Relaxed structures: F-43m InP(110) on Cc BiScO3(010)

4 cells of InP(110) on 1 of BiScO3(010), with [1-11] along [100]; the film is strained by −0.6% and −3.5% in the plane and +1.4% along its normal. The learned potential PET-MAD placed the film on the substrate, for up to three pairs of terminations. DFT then relaxed up to 6 Å on each side of the interface, with the rest of the substrate held and the rest of the film rigid, and the same atoms of each slab alone.

The interface (28 Bi, 44 In, 84 O, 44 P and 28 Sc atoms), relaxed in r2SCAN+rVV10:
228
Lattice="9.8554 0 0 3.1643 9.5394 0 0 0 57.6" pbc="T T F"
O 7.744 7.409 7.163
O 2.59 7.514 7.213
O 6.696 0.191 7.498
O 5.26 9.184 7.527
O 3.398 2.335 7.959
Bi 7.872 9.281 8.011
Bi 4.428 7.354 8.051
O 6.529 4.521 8.211
Sc 11.245 8.618 8.351
Sc 7.896 6.057 8.538
Sc 1.803 1.287 8.61
Sc 4.739 3.571 8.678
Bi 7.828 2.641 8.754
O 9.546 0.689 8.852
Bi 11.278 4.926 8.875
O 10.018 6.947 8.949
O 9.033 4.473 9.354
O 3.651 4.884 9.689
O 5.853 2.31 9.754
O 1.302 2.957 9.87
O 3.156 7.679 9.943
O 7.553 7.339 10.104
O 2.153 0.262 10.322
O 10.587 9.199 10.369
Bi 9.796 0.09 10.913
O 8.321 2.323 10.917
O 11.109 5.437 10.996
Bi 9.661 7.333 11.061
Sc 9.81 3.663 11.325
Sc 6.537 1.275 11.417
Sc 3.261 6.061 11.362
Sc 6.406 8.463 11.448
Bi 3.117 2.504 11.693
O 4.633 0.48 11.804
Bi 6.526 4.78 11.79
O 5.16 6.797 11.84
O 1.119 2.531 12.629
O 3.684 4.45 12.618
O 8.568 4.82 12.596
O 6.078 2.873 12.673
O 7.661 7.643 13.006
O 6.986 0.05 13.083
O 2.702 7.301 13.05
O 5.266 9.22 13.061
Bi 4.948 0.025 13.937
O 3.53 2.054 13.888
O 6.171 5.288 13.891
Bi 4.718 7.301 13.954
Sc 1.598 1.283 14.296
Sc 4.845 3.665 14.258
Sc 8.108 6.053 14.279
Sc 11.355 8.434 14.317
Bi 8.063 2.531 14.622
Bi 1.602 4.795 14.638
O 9.517 0.518 14.685
O 10.04 6.824 14.687
O 6.047 2.531 15.525
O 8.611 4.45 15.514
O 3.641 4.82 15.492
O 1.151 2.873 15.569
O 7.629 7.301 15.946
O 2.733 7.643 15.902
O 2.059 0.05 15.979
O 10.193 9.22 15.957
Bi 0.02 0.025 16.833
O 8.457 2.054 16.783
O 11.099 5.288 16.786
Bi 9.646 7.301 16.849
Sc 6.526 1.283 17.192
Sc 9.773 3.665 17.154
Sc 3.18 6.053 17.175
Sc 6.427 8.434 17.212
Bi 3.136 2.531 17.517
Bi 6.53 4.795 17.534
O 4.589 0.518 17.58
O 5.112 6.824 17.583
O 1.119 2.531 18.421
O 3.684 4.45 18.409
O 8.568 4.82 18.387
O 6.078 2.873 18.465
O 2.702 7.301 18.841
O 7.661 7.643 18.797
O 6.986 0.05 18.875
O 5.266 9.22 18.853
Bi 4.948 0.025 19.728
O 3.53 2.054 19.679
O 6.171 5.288 19.682
Bi 4.718 7.301 19.745
Sc 4.845 3.665 20.05
Sc 1.598 1.283 20.087
Sc 8.108 6.053 20.07
Sc 11.355 8.434 20.108
Bi 8.063 2.531 20.413
Bi 1.602 4.795 20.429
O 9.517 0.518 20.476
O 10.04 6.824 20.479
O 6.047 2.531 21.316
O 8.611 4.45 21.305
O 3.641 4.82 21.283
O 1.151 2.873 21.36
O 2.665 7.633 21.74
O 10.153 9.228 21.674
O 2.049 0.001 21.768
O 7.628 7.249 21.82
O 11.077 5.293 22.544
Bi 0.011 0.019 22.614
O 8.436 2.085 22.557
Bi 9.698 7.306 22.581
Sc 6.51 1.271 22.948
Sc 9.789 3.649 22.952
Sc 3.128 6.013 23.03
Sc 6.413 8.462 23.035
Bi 6.564 4.798 23.236
O 5.121 6.74 23.322
O 4.652 0.34 23.418
Bi 3.209 2.545 23.459
O 5.777 2.876 23.991
O 8.639 4.942 24.102
O 1.05 2.503 24.266
O 3.582 4.479 24.369
O 7.137 0.171 24.577
O 2.699 7.274 24.637
O 5.053 9.185 24.603
O 7.178 7.668 24.985
O 6.25 5.182 25.397
O 3.451 1.967 25.519
Bi 4.913 7.168 25.457
Bi 8.307 9.517 25.643
Sc 1.363 1.195 25.748
Sc 8.306 6.087 25.73
Sc 11.395 8.484 25.671
Sc 4.997 3.561 25.77
O 9.668 7.563 26.201
O 9.432 0.372 26.406
O 6.205 2.296 26.791
Bi 8.302 2.559 26.807
Bi 2.053 4.118 27.132
O 8.494 4.86 27.25
O 1.467 2.131 27.643
O 4.093 4.009 27.602
P 4.493 0.313 28.837
P 4.495 7.764 28.794
In 5.221 2.703 28.946
In 2.031 0.661 29.185
In 8.612 5.099 29.332
P 7.76 2.745 29.373
P 11.114 5.299 29.362
In 12.048 7.606 29.575
In 5.178 6.545 31.018
P 4.576 4.067 31.119
In 8.353 8.981 31.087
P 7.694 6.535 31.181
P 1.263 1.704 31.337
In 8.635 1.646 31.428
In 2.102 4.067 31.404
P 10.886 8.855 31.356
P 4.565 0.519 33.324
In 5.263 2.959 33.307
In 8.489 5.353 33.309
P 4.464 7.607 33.278
In 2.06 0.475 33.398
P 7.772 2.935 33.403
P 11.007 5.283 33.392
In 11.811 7.66 33.406
P 1.231 1.705 35.462
In 8.578 1.73 35.462
In 1.977 4.115 35.462
P 4.486 4.09 35.462
In 5.232 6.5 35.462
P 7.741 6.475 35.462
In 8.487 8.885 35.462
P 10.996 8.859 35.462
In 2.022 0.538 37.572
P 4.531 0.512 37.572
In 5.277 2.923 37.572
P 7.786 2.897 37.572
In 8.532 5.308 37.572
P 11.041 5.282 37.572
P 4.441 7.667 37.572
In 11.787 7.693 37.572
P 1.231 1.705 39.683
In 8.578 1.73 39.683
In 1.977 4.115 39.683
P 4.486 4.09 39.683
In 5.232 6.5 39.683
P 7.741 6.475 39.683
In 8.487 8.885 39.683
P 10.996 8.859 39.683
In 2.022 0.538 41.794
P 4.531 0.512 41.794
In 5.277 2.923 41.794
P 7.786 2.897 41.794
In 8.532 5.308 41.794
P 11.041 5.282 41.794
P 4.441 7.667 41.794
In 11.787 7.693 41.794
P 1.231 1.705 43.904
In 8.578 1.73 43.904
In 1.977 4.115 43.904
P 4.486 4.09 43.904
In 5.232 6.5 43.904
P 7.741 6.475 43.904
In 8.487 8.885 43.904
P 10.996 8.859 43.904
In 2.033 0.515 45.976
P 4.548 0.484 46.039
In 5.288 2.899 45.976
P 7.803 2.869 46.039
In 8.543 5.284 45.976
P 11.058 5.254 46.039
P 4.458 7.639 46.039
In 11.798 7.669 45.976
P 1.238 1.698 48.09
P 4.493 4.083 48.09
P 7.748 6.468 48.09
P 11.003 8.853 48.09
In 8.586 1.723 48.206
In 1.986 4.108 48.206
In 5.24 6.493 48.206
In 8.495 8.878 48.206
In 2.263 0.19 49.792
In 5.518 2.574 49.792
In 8.773 4.959 49.792
In 12.028 7.344 49.792
P 4.642 0.353 50.471
P 7.897 2.738 50.471
P 11.152 5.122 50.471
P 4.551 7.507 50.471

The strained slab of F-43m InP(110) alone (44 In and 44 P atoms), relaxed in r2SCAN+rVV10:
88
Lattice="9.8554 0 0 3.1643 9.5394 0 0 0 35.84" pbc="T T F"
P 4.644 0.339 7.119
P 7.899 2.724 7.119
P 11.154 5.109 7.119
P 4.553 7.493 7.119
In 2.26 0.183 7.803
In 5.515 2.567 7.803
In 8.77 4.952 7.803
In 12.025 7.337 7.802
In 8.576 1.728 9.382
In 1.975 4.114 9.382
In 5.23 6.498 9.382
In 8.485 8.883 9.382
P 1.233 1.697 9.512
P 4.488 4.082 9.512
P 7.743 6.467 9.512
P 10.998 8.852 9.512
In 2.031 0.509 11.621
P 4.548 0.476 11.56
In 5.286 2.894 11.621
P 7.803 2.861 11.56
P 11.058 5.246 11.56
In 8.541 5.279 11.621
P 4.457 7.631 11.561
In 11.796 7.664 11.621
P 1.23 1.697 13.7
In 8.576 1.722 13.699
In 1.976 4.107 13.699
P 4.484 4.081 13.7
In 5.231 6.492 13.699
P 7.739 6.466 13.7
In 8.486 8.877 13.699
P 10.994 8.851 13.7
In 2.021 0.53 15.81
P 4.53 0.504 15.81
In 5.276 2.915 15.81
P 7.785 2.889 15.81
In 8.531 5.299 15.81
P 11.04 5.274 15.81
P 4.439 7.659 15.81
In 11.786 7.684 15.81
P 1.23 1.697 17.921
In 8.576 1.722 17.921
In 1.976 4.107 17.921
P 4.484 4.081 17.921
In 5.231 6.492 17.921
P 7.739 6.466 17.921
In 8.486 8.877 17.921
P 10.994 8.851 17.921
In 2.021 0.53 20.031
P 4.53 0.504 20.031
In 5.276 2.915 20.031
P 7.785 2.889 20.031
In 8.531 5.299 20.031
P 11.04 5.274 20.031
P 4.439 7.659 20.031
In 11.786 7.684 20.031
P 1.23 1.697 22.142
In 8.576 1.722 22.142
In 1.976 4.107 22.142
P 4.484 4.081 22.142
In 5.231 6.492 22.142
P 7.739 6.466 22.142
In 8.486 8.877 22.142
P 10.994 8.851 22.142
In 2.032 0.506 24.214
In 5.287 2.891 24.214
In 8.542 5.276 24.214
In 11.797 7.661 24.214
P 4.547 0.476 24.276
P 7.802 2.861 24.276
P 11.057 5.246 24.276
P 4.456 7.63 24.276
P 1.236 1.69 26.327
P 4.492 4.075 26.327
P 7.746 6.46 26.327
P 11.001 8.844 26.327
In 8.585 1.715 26.444
In 1.984 4.1 26.444
In 5.239 6.485 26.444
In 8.494 8.87 26.444
In 2.262 0.181 28.03
In 5.517 2.566 28.03
In 8.772 4.951 28.03
In 12.027 7.336 28.03
P 4.64 0.344 28.709
P 7.896 2.729 28.709
P 11.15 5.114 28.709
P 4.55 7.499 28.709
